Relaxed surfaces of Sr4BiO7 (P21)

Miller indices refer to the conventional cell with roughly a = 7.1 Å, b = 6.2 Å, c = 9.3 Å, beta = 99.6°. A slab's termination, or an adsorbate's site, needn't be the most stable one. Unless it was free, the lattice is the bulk crystal's, which may come from another functional.

A (10-3) slab (8 Bi, 56 O and 32 Sr atoms, net moment 4 μB), relaxed in r2SCAN with the first 38 atoms held:
96
Lattice="6.0481 0 0 0 21.6162 0 0 0 26.8823" pbc="T T F"
Sr 3.035 1.464 11.538
Sr 5.802 7.851 11.593
Sr 0.065 12.358 11.592
Sr 3.054 18.82 11.717
O 3.406 16.298 11.832
O 5.75 5.439 11.901
Bi 3.017 14.219 11.916
Bi 6.041 3.339 11.998
O 2.726 12.119 12.014
O 0.382 1.26 12.083
Sr 0.03 20.355 12.198
Sr 3.09 5.2 12.322
Sr 2.778 9.707 12.322
Sr 0.011 16.094 12.377
O 3.738 21.175 13.013
O 4.017 7.529 13.088
O 4.769 13.952 13.073
O 4.246 3.102 13.213
O 4.911 18.231 13.247
O 1.887 14.525 13.635
O 1.222 8.037 13.669
O 0.993 3.61 13.795
O 1.745 18.804 13.81
O 0.714 11.581 13.869
Sr 3.035 16.662 14.506
Sr 5.802 1.432 14.56
Sr 0.065 5.939 14.56
Sr 3.054 12.401 14.684
O 3.406 9.88 14.8
Bi 3.017 7.8 14.884
O 5.75 20.637 14.869
O 2.726 5.701 14.981
Bi 6.041 18.537 14.966
O 0.382 16.458 15.05
Sr 0.03 13.936 15.166
Sr 2.778 3.289 15.29
Sr 0.011 9.676 15.344
Sr 3.09 20.398 15.29
O 1.903 10.138 8.014
O 1.201 20.733 7.982
O 0.438 3.108 8.061
O 2.612 5.658 8.333
O 0.41 16.452 8.346
Sr 3.066 3.37 8.695
Sr 2.884 7.994 8.667
Sr 5.921 18.755 8.674
O 3.451 0.996 8.846
Sr 5.836 14.223 8.771
O 3.331 18.605 8.772
Bi 0.055 9.817 8.978
Bi 2.945 20.634 9.013
O 5.537 11.889 9.093
O 0.489 7.644 9.234
Sr 6.028 0.945 9.318
Sr 0.152 5.245 9.289
O 3.577 5.737 9.498
Sr 3.088 11.598 9.517
Sr 2.535 16.387 9.459
O 3.867 14.075 9.986
O 4.78 20.5 10.112
O 4.877 3.033 10.31
O 4.16 9.42 10.278
O 0.853 17.754 10.647
O 1.179 14.399 10.741
O 1.741 3.584 10.819
O 0.955 10.057 10.832
O 1.952 20.856 10.791
O 3.979 1.082 16.05
O 4.765 7.555 16.063
O 4.976 11.899 16.092
O 4.203 18.357 16.142
O 3.877 15.002 16.235
O 1.136 1.72 16.604
O 1.853 8.107 16.573
O 1.756 12.255 16.77
O 0.842 18.681 16.896
O 0.553 5.402 17.384
Sr 5.559 16.369 17.423
Sr 0.064 21.158 17.365
O 3.513 3.496 17.649
Sr 3.176 5.894 17.593
Sr 3.004 10.195 17.564
O 2.513 20.867 17.79
Bi 3.079 1.323 17.904
Bi 5.97 12.122 17.87
O 0.427 10.143 18.037
O 0.307 14.15 18.11
Sr 2.811 18.533 18.112
Sr 5.909 3.146 18.216
Sr 0.042 7.769 18.187
Sr 2.897 14.001 18.209
O 5.636 5.482 18.55
O 3.434 16.304 18.536
O 3.462 8.032 18.821
O 4.927 1.002 18.868
O 4.225 12.023 18.9

A (001) slab (4 Bi, 28 O and 16 Sr atoms, net moment 4 μB), relaxed in r2SCAN:
48
Lattice="6.0481 0 0 0 7.0714 0 0 0 32.462" pbc="T T F"
O 1.698 2.652 7.967
Sr 2.978 4.809 7.982
Sr 5.999 0.904 8.329
O 4.646 2.922 8.532
O 0.656 5.586 8.536
O 3.511 0.056 8.723
Bi 2.992 2.024 9.454
O 2.743 4.009 10.332
Sr 0.183 3.779 10.368
O 1.189 1.313 10.454
Sr 2.834 6.35 11.094
O 3.98 1.53 11.205
O 0.922 5.488 12.136
Sr 5.812 0.712 12.427
Sr 3.149 3.361 12.859
O 4.242 5.686 13.004
O 5.758 3.023 13.12
Bi 0.019 4.952 13.926
O 3.8 1.726 14.623
O 0.445 6.866 14.727
O 1.778 4.211 14.843
Sr 3.065 6.454 15.168
O 4.961 4.499 15.632
Sr 0.076 2.148 15.699
O 1.937 0.979 16.83
Sr 3.1 3.33 16.763
Sr 0.041 6.095 17.294
O 4.802 1.267 17.619
O 3.469 5.683 17.735
O 0.776 3.752 17.839
Bi 3.043 0.526 18.536
O 2.734 2.455 19.342
O 1.218 6.863 19.458
Sr 0.125 2.116 19.603
Sr 2.788 4.765 20.035
O 3.946 7.061 20.326
O 0.956 3.948 21.257
Sr 5.858 6.199 21.368
O 4.213 4.165 22.008
O 5.767 1.469 22.13
Sr 3.207 1.699 22.094
Bi 6.016 3.454 23.008
O 0.487 5.422 23.739
O 1.622 2.556 23.93
O 3.68 6.963 23.926
Sr 2.975 4.574 24.133
Sr 6.002 0.668 24.48
O 4.722 2.826 24.495

A (110) slab (6 Bi, 42 O and 24 Sr atoms, net moment 6 μB), relaxed in r2SCAN with the first 24 atoms held:
72
Lattice="9.2105 0 0 1.2235 9.2243 0 0 0 28.0395" pbc="T T F"
Sr 8.62 2.428 12.267
O 8.97 9.153 12.377
O 2.134 6.602 12.579
Sr 4.788 7.128 12.556
Sr 3.504 1.991 12.987
O 6.181 2.486 13.048
Sr 8.646 6.691 12.983
O 1.464 3.657 13.145
O 4.318 4.61 13.197
O 6.116 9.071 13.328
Bi 6.632 0.697 14.087
Bi 2.578 5.242 14.146
O 6.645 6.108 14.347
O 8.438 1.503 14.712
O 2.566 0.776 14.973
O 0.772 5.748 15.031
O 3.627 6.809 15.106
O 8.3 8.18 15.214
Sr 5.707 3.972 15.272
Sr 1.788 8.568 15.359
Sr 0.591 3.197 15.604
Sr 5.646 8.084 15.732
O 5.583 1.428 15.773
O 3.03 3.963 15.771
O 8.839 5.214 7.849
Sr 9.866 7.466 7.875
O 2.142 2.909 8.283
Sr 4.639 3.173 8.274
O 4.271 0.735 8.466
Sr 8.924 2.892 8.526
O 7.538 7.839 8.642
O 2.585 8.822 8.554
Sr 4.917 7.522 8.732
O 5.884 5.197 8.794
Bi 2.527 1.226 9.477
O 6.69 2.232 9.484
Bi 7.785 5.944 9.503
O 9.704 6.647 10.141
O 3.95 5.826 10.209
O 0.809 1.706 10.538
O 3.751 2.648 10.602
O 8.224 4.158 10.593
Sr 5.75 0.16 10.679
Sr 1.91 4.583 10.78
O 4.314 8.982 10.931
Sr 1.786 8.421 11.066
Sr 5.665 4.128 11.24
O 6.8 6.674 11.205
Sr 8.694 6.432 16.892
O 0.892 1.274 17.034
Sr 3.54 1.883 17.06
O 7.943 3.917 17.112
Sr 3.548 5.918 17.627
O 6.263 6.487 17.562
Sr 7.253 1.442 17.71
O 4.35 8.649 17.731
O 5.018 3.785 17.75
O 1.529 7.596 17.78
Bi 1.396 0.1 18.728
Bi 6.672 4.732 18.696
O 5.213 0.872 19.078
O 2.336 1.879 19.417
O 8.458 5.618 19.43
O 8.805 0.612 19.589
O 6.993 2.968 19.748
Sr 9.467 3.152 19.716
O 2.304 4.865 19.729
Sr 5.554 7.835 19.706
Sr 4.345 3.085 20.091
O 5.257 5.437 20.053
Sr 1.013 7.038 20.145
O 3.202 8.001 20.229

A (100) slab (4 Bi, 28 O and 16 Sr atoms, net moment 4 μB), relaxed in r2SCAN with the first 17 atoms held:
48
Lattice="6.0481 0 0 0 9.2105 0 0 0 28.9519" pbc="T T F"
Sr 0.03 5.646 12.343
O 5.75 8.3 12.755
Sr 0.065 1.788 12.953
Sr 3.09 8.646 13.094
O 2.726 2.134 13.291
Sr 3.054 4.788 13.703
O 0.714 3.789 14.287
O 1.745 6.807 14.255
O 4.911 6.116 14.665
Bi 6.041 7.856 14.809
O 0.993 0.451 15.008
O 4.246 8.97 15.35
Sr 2.778 1.814 15.702
O 3.406 4.253 16.17
Sr 0.011 4.727 16.507
Sr 3.035 6.93 16.504
O 0.382 7.405 16.841
O 4.815 4.938 7.825
Bi 5.825 6.827 7.808
O 0.849 8.657 8.12
Sr 2.839 0.554 8.659
O 4.175 7.759 8.661
O 3.384 3.011 9.228
Sr 3.018 5.683 9.532
Sr 5.949 3.555 9.57
O 0.516 6.19 9.699
Sr 5.825 8.654 10.379
O 1.168 1.529 10.653
O 3.938 0.733 11.024
Bi 2.984 2.57 11.224
O 1.87 4.331 11.404
O 4.767 3.623 11.773
O 3.703 6.564 11.768
Sr 5.902 0.712 17.318
O 1.209 2.711 17.534
O 3.972 1.916 17.864
Bi 2.999 3.724 18.152
O 1.807 5.391 18.434
O 4.771 4.782 18.715
O 3.599 7.655 19.136
Sr 0.236 7.216 19.352
O 5.91 0.596 19.748
Sr 0.233 3.087 19.853
Sr 3.523 0.763 19.996
O 2.723 3.186 20.203
O 2.535 7.814 20.199
Sr 3.321 5.604 20.589
O 5.763 5.366 21.033

A (001) slab (6 Bi, 42 O and 24 Sr atoms, net moment 6 μB), relaxed in r2SCAN with the first 28 atoms held:
72
Lattice="6.0481 0 0 0 7.0714 0 0 0 41.5336" pbc="T T F"
O 4.911 4.511 15.63
Sr 0.03 2.143 15.69
O 1.887 0.967 16.832
Sr 3.054 3.334 16.772
Sr 0.011 6.085 17.316
O 4.769 1.25 17.584
O 3.406 5.672 17.725
O 0.714 3.737 17.856
Bi 3.017 0.523 18.521
O 2.726 2.47 19.314
O 1.222 6.87 19.525
Sr 0.065 2.076 19.596
Sr 2.778 4.788 20.046
O 4.017 0.015 20.265
O 0.993 3.869 21.268
Sr 5.802 6.167 21.488
Sr 3.09 1.808 21.937
O 4.246 4.086 22.009
O 5.75 1.415 22.22
Bi 6.041 3.361 23.013
O 3.738 0.147 23.678
O 0.382 5.284 23.809
O 1.745 2.634 23.95
Sr 3.035 4.87 24.217
O 4.911 2.918 24.701
Sr 0.03 0.55 24.762
Sr 3.054 1.741 25.843
O 1.887 6.444 25.904
O 1.65 2.659 7.969
Sr 2.935 4.814 7.979
Sr 5.955 0.908 8.329
O 4.602 2.925 8.527
O 0.613 5.59 8.534
O 3.465 0.061 8.72
Bi 2.948 2.029 9.451
O 2.7 4.015 10.327
Sr 0.138 3.783 10.366
O 1.145 1.316 10.453
Sr 2.788 6.357 11.09
O 3.937 1.537 11.202
O 0.884 5.487 12.137
Sr 5.767 0.714 12.425
Sr 3.103 3.369 12.855
O 4.201 5.691 12.999
O 5.713 3.025 13.122
Bi 6.024 4.955 13.927
O 3.758 1.729 14.612
O 0.406 6.868 14.725
O 1.732 4.211 14.849
Sr 3.027 6.455 15.162
Sr 0.003 4.501 26.372
O 4.756 6.744 26.685
O 3.43 4.087 26.808
O 0.734 2.155 26.921
Bi 3 6 27.607
O 2.689 0.859 28.412
O 1.177 5.265 28.535
Sr 0.079 0.515 28.678
Sr 2.743 3.17 29.108
O 3.908 5.468 29.396
O 0.913 2.348 30.332
Sr 5.812 4.598 30.444
O 4.169 2.568 31.081
Sr 3.162 0.101 31.167
O 5.724 6.94 31.206
Bi 5.972 1.855 32.082
O 0.441 3.824 32.814
O 1.578 0.959 33.007
O 3.637 5.365 33
Sr 2.93 2.977 33.205
O 4.674 1.225 33.565
Sr 5.959 6.142 33.555

A (10-3) slab (12 Bi, 84 O and 48 Sr atoms, net moment 8 μB), relaxed in r2SCAN with the first 48 atoms held:
144
Lattice="6.0481 0 0 0 21.6162 0 0 0 32.8176" pbc="T T F"
O 1.887 14.525 13.635
O 1.222 8.037 13.669
O 0.993 3.61 13.795
O 1.745 18.804 13.81
O 0.714 11.581 13.869
Sr 3.035 16.662 14.506
Sr 5.802 1.432 14.56
Sr 0.065 5.939 14.56
Sr 3.054 12.401 14.684
O 3.406 9.88 14.8
Bi 3.017 7.8 14.884
O 5.75 20.637 14.869
O 2.726 5.701 14.981
Bi 6.041 18.537 14.966
O 0.382 16.458 15.05
Sr 0.03 13.936 15.166
Sr 2.778 3.289 15.29
Sr 0.011 9.676 15.344
Sr 3.09 20.398 15.29
O 4.769 7.534 16.04
O 3.738 14.756 15.981
O 4.017 1.111 16.055
O 4.911 11.812 16.215
O 4.246 18.3 16.181
O 1.222 1.619 16.637
O 1.887 8.106 16.603
O 0.714 5.162 16.837
O 1.745 12.385 16.777
O 0.993 18.808 16.762
Sr 3.035 10.243 17.473
Sr 5.802 16.63 17.528
Sr 0.065 21.137 17.528
Sr 3.054 5.983 17.652
O 3.406 3.461 17.767
O 5.75 14.218 17.836
Bi 3.017 1.382 17.852
Bi 6.041 12.118 17.934
O 2.726 20.898 17.949
O 0.382 10.039 18.018
Sr 0.03 7.517 18.133
Sr 0.011 3.257 18.312
Sr 3.09 13.979 18.257
Sr 2.778 18.487 18.257
O 3.738 8.338 18.949
O 4.769 1.115 19.008
O 4.017 16.308 19.023
O 4.246 11.882 19.149
O 4.911 5.394 19.182
O 1.654 10.226 8.031
O 1.124 20.84 7.977
O 0.256 3.211 8.087
O 2.426 5.742 8.392
O 0.337 16.478 8.387
Sr 2.745 8.078 8.617
O 3.288 18.71 8.593
Sr 5.842 18.828 8.571
Sr 2.971 3.418 8.723
O 5.283 11.851 8.792
Sr 5.836 14.234 8.818
O 3.376 1.067 8.893
Bi 2.866 20.695 9.014
Bi 5.992 9.956 9.117
O 0.289 7.865 9.162
Sr 5.956 1.005 9.33
Sr 0.024 5.328 9.324
Sr 2.519 16.538 9.361
O 3.445 5.864 9.503
Sr 2.936 11.82 9.542
O 3.807 14.294 9.889
O 4.133 9.532 10.075
O 4.702 20.537 10.101
O 4.828 3.164 10.315
O 0.769 17.877 10.528
O 1.181 14.147 10.742
O 1.716 3.592 10.815
O 1.882 20.873 10.797
O 0.884 10.255 10.889
Sr 3.011 1.43 11.622
Sr 5.784 7.973 11.707
O 2.986 16.415 11.813
Sr 3.057 18.891 11.8
O 5.781 5.512 11.851
Sr 5.913 12.385 11.916
Bi 3.013 14.323 11.874
O 0.326 1.3 12.05
Bi 6.03 3.377 12.003
O 3.291 12.187 11.952
Sr 3.116 5.219 12.203
Sr 5.997 20.414 12.204
Sr 0.196 16.251 12.341
Sr 2.606 9.904 12.494
O 3.924 7.566 13.007
O 4.774 14.341 13.012
O 3.718 21.206 13.057
O 4.242 3.174 13.208
O 4.904 18.236 13.249
O 1.88 1.683 19.569
O 1.218 16.745 19.61
O 1.75 5.578 19.806
O 0.9 12.352 19.81
O 0.694 20.329 19.76
Sr 5.63 10.015 20.324
Sr 3.22 3.668 20.477
Sr 0.092 14.7 20.615
Sr 2.973 21.121 20.613
Bi 3.006 16.542 20.815
O 3.35 18.619 20.768
Bi 6.037 5.596 20.944
Sr 2.889 7.534 20.901
O 0.267 7.732 20.866
Sr 0.033 1.028 21.018
O 6.01 3.504 21.004
O 2.757 14.407 20.967
Sr 2.76 11.946 21.11
Sr 6.035 18.489 21.195
O 3.908 9.664 21.929
O 4.741 16.327 22.003
O 4.906 20.661 22.021
O 4.205 5.772 22.075
O 3.793 2.041 22.29
O 1.804 16.755 22.503
O 1.109 10.386 22.743
O 1.678 20.998 22.716
O 0.783 5.624 22.929
Sr 5.96 8.099 23.276
O 0.421 14.055 23.314
Sr 5.543 3.381 23.456
Sr 3.048 14.591 23.493
Sr 2.932 18.913 23.488
Bi 2.968 9.962 23.701
O 3.313 12.053 23.655
Bi 5.89 20.84 23.803
O 0.352 18.852 23.925
Sr 2.812 5.685 24
O 2.259 8.068 24.026
Sr 5.995 16.5 24.095
Sr 2.818 1.091 24.247
O 0.264 1.208 24.225
Sr 5.769 11.841 24.2
O 3.361 3.441 24.431
O 5.45 14.177 24.426
O 3.28 16.708 24.73
O 4.678 9.693 24.786
O 4.148 20.695 24.84

A (100) slab (6 Bi, 42 O and 24 Sr atoms, net moment 6 μB), relaxed in r2SCAN with the first 31 atoms held:
72
Lattice="6.0481 0 0 0 9.2105 0 0 0 35.9167" pbc="T T F"
Sr 3.054 4.788 13.703
O 0.714 3.789 14.287
O 1.745 6.807 14.255
O 4.911 6.116 14.665
Bi 6.041 7.856 14.809
O 0.993 0.451 15.008
O 4.246 8.97 15.35
Sr 2.778 1.814 15.702
O 3.406 4.253 16.17
Sr 0.011 4.727 16.507
Sr 3.035 6.93 16.504
O 0.382 7.405 16.841
Sr 5.802 0.633 17.309
O 1.222 2.688 17.661
O 4.017 1.996 18.003
Bi 3.017 3.802 18.202
O 1.887 5.542 18.347
O 3.738 7.868 18.724
O 4.769 4.851 18.756
Sr 0.03 6.87 19.308
O 5.75 0.313 19.72
Sr 0.065 3.012 19.918
Sr 3.09 0.659 20.058
O 2.726 3.357 20.256
Sr 3.054 6.011 20.668
O 1.745 8.03 21.22
O 0.714 5.013 21.252
O 4.911 7.34 21.629
Bi 6.041 9.079 21.774
O 0.993 1.675 21.973
O 4.246 0.983 22.314
O 4.814 4.947 7.823
Bi 5.82 6.837 7.809
O 0.84 8.671 8.117
Sr 2.835 0.561 8.65
O 4.169 7.766 8.663
O 3.387 3.016 9.225
Sr 3.01 5.687 9.522
Sr 5.942 3.564 9.573
O 0.512 6.205 9.702
Sr 5.825 8.669 10.381
O 1.156 1.546 10.64
O 3.921 0.729 11.017
Bi 2.977 2.572 11.217
O 1.868 4.338 11.4
O 4.76 3.624 11.781
O 3.698 6.547 11.758
Sr 0.033 5.664 12.339
O 5.752 8.308 12.767
Sr 0.062 1.804 12.963
Sr 3.101 8.614 13.083
O 2.699 2.125 13.273
Sr 2.798 3.025 22.596
O 3.407 5.527 23.119
Sr 0.025 5.998 23.481
Sr 3.033 8.133 23.584
O 0.374 8.655 23.844
Sr 5.912 1.952 24.263
O 1.211 3.953 24.472
O 3.964 3.136 24.794
Bi 2.999 4.942 25.087
O 1.812 6.619 25.407
O 4.763 6.013 25.665
O 3.593 8.877 26.124
Sr 0.239 8.465 26.342
O 5.91 1.833 26.702
Sr 0.238 4.322 26.8
Sr 3.523 1.995 26.943
O 2.727 4.404 27.144
O 2.545 9.038 27.2
Sr 3.32 6.81 27.55
O 5.763 6.585 27.993

A (010) slab (8 Bi, 56 O and 32 Sr atoms, net moment 8 μB), relaxed in r2SCAN with the first 38 atoms held:
96
Lattice="9.2101 0 0 2.4476 13.9273 0 0 0 27.4938" pbc="T T F"
O 3.626 2.251 11.477
O 4.85 9.214 11.477
O 6.117 5.123 11.621
O 7.341 12.086 11.621
Sr 8.62 0.804 12.51
O 8.301 3.215 12.458
Sr 9.844 7.768 12.51
O 9.525 10.179 12.458
Bi 7.856 5.268 12.75
Bi 9.08 12.231 12.75
Sr 3.504 0.002 12.768
Sr 5.646 2.802 12.788
Sr 1.788 3.411 12.82
Sr 4.728 6.966 12.768
Sr 6.87 9.766 12.788
Sr 3.011 10.375 12.82
O 6.182 0.334 13.139
O 7.406 7.298 13.139
O 3.79 4.745 13.468
O 5.014 11.709 13.468
O 9.663 5.465 13.747
O 10.887 12.429 13.747
O 1.466 1.156 13.979
O 2.69 8.12 13.979
O 6.808 4.713 14.5
O 8.031 11.676 14.5
O 4.317 1.841 14.645
O 5.541 8.804 14.645
O 2.133 3.749 15.481
Sr 1.814 6.16 15.533
O 3.356 10.712 15.481
Sr 3.037 13.123 15.533
Bi 2.578 1.696 15.773
Sr 4.788 4.162 15.811
Sr 6.93 6.961 15.791
Bi 3.801 8.66 15.773
Sr 6.012 11.125 15.811
Sr 8.153 13.925 15.791
O 8.264 5.587 8.321
O 2.041 8.46 8.442
O 0.869 1.475 8.456
O 7.115 4.931 8.495
O 5.489 8.945 8.567
O 4.4 2.025 8.657
O 8.381 11.969 8.66
Sr 1.64 6.201 9.42
Sr 2.982 13.132 9.512
Bi 2.646 1.81 9.681
O 2.155 3.875 9.706
Sr 4.836 4.225 9.731
Bi 3.817 8.769 9.689
Sr 6.192 11.033 9.674
Sr 8.751 3.403 9.802
Sr 6.83 7.199 9.828
Sr 9.872 10.311 9.834
O 3.314 10.823 9.765
Sr 5.591 0.139 9.882
O 4.159 6.663 9.967
O 5.429 13.648 9.98
O 6.611 2.334 10.43
O 7.819 9.227 10.447
O 2.017 8.351 10.747
O 0.823 1.434 10.758
O 10.153 12.839 10.933
O 8.962 5.82 10.977
Sr 9.791 10.416 15.63
Sr 8.406 3.494 16.047
O 4.273 6.565 16.083
O 5.479 13.547 16.093
O 8.1 8.969 16.536
O 6.824 1.942 16.744
O 0.832 1.512 16.877
O 2.03 8.499 16.851
O 10.328 12.51 16.986
O 3.597 2.076 17.562
O 6.581 4.93 17.564
O 9.476 5.671 17.556
O 4.773 9.056 17.575
O 7.566 11.991 17.602
Sr 9.416 8.137 18.263
Sr 8.368 0.984 18.449
Sr 1.892 3.7 18.357
Sr 4.819 6.624 18.525
Sr 3.039 10.795 18.529
Sr 5.972 13.588 18.592
Sr 5.577 2.776 18.701
Sr 6.723 9.87 18.767
Bi 9.257 12.285 18.783
O 8.651 3.25 19.022
O 3.912 4.572 19.026
Bi 7.997 5.293 19.048
O 7.153 7.385 19.017
O 5.066 11.553 19.093
O 5.941 0.222 19.218
O 9.3 10.303 19.28
O 11.038 12.719 19.663
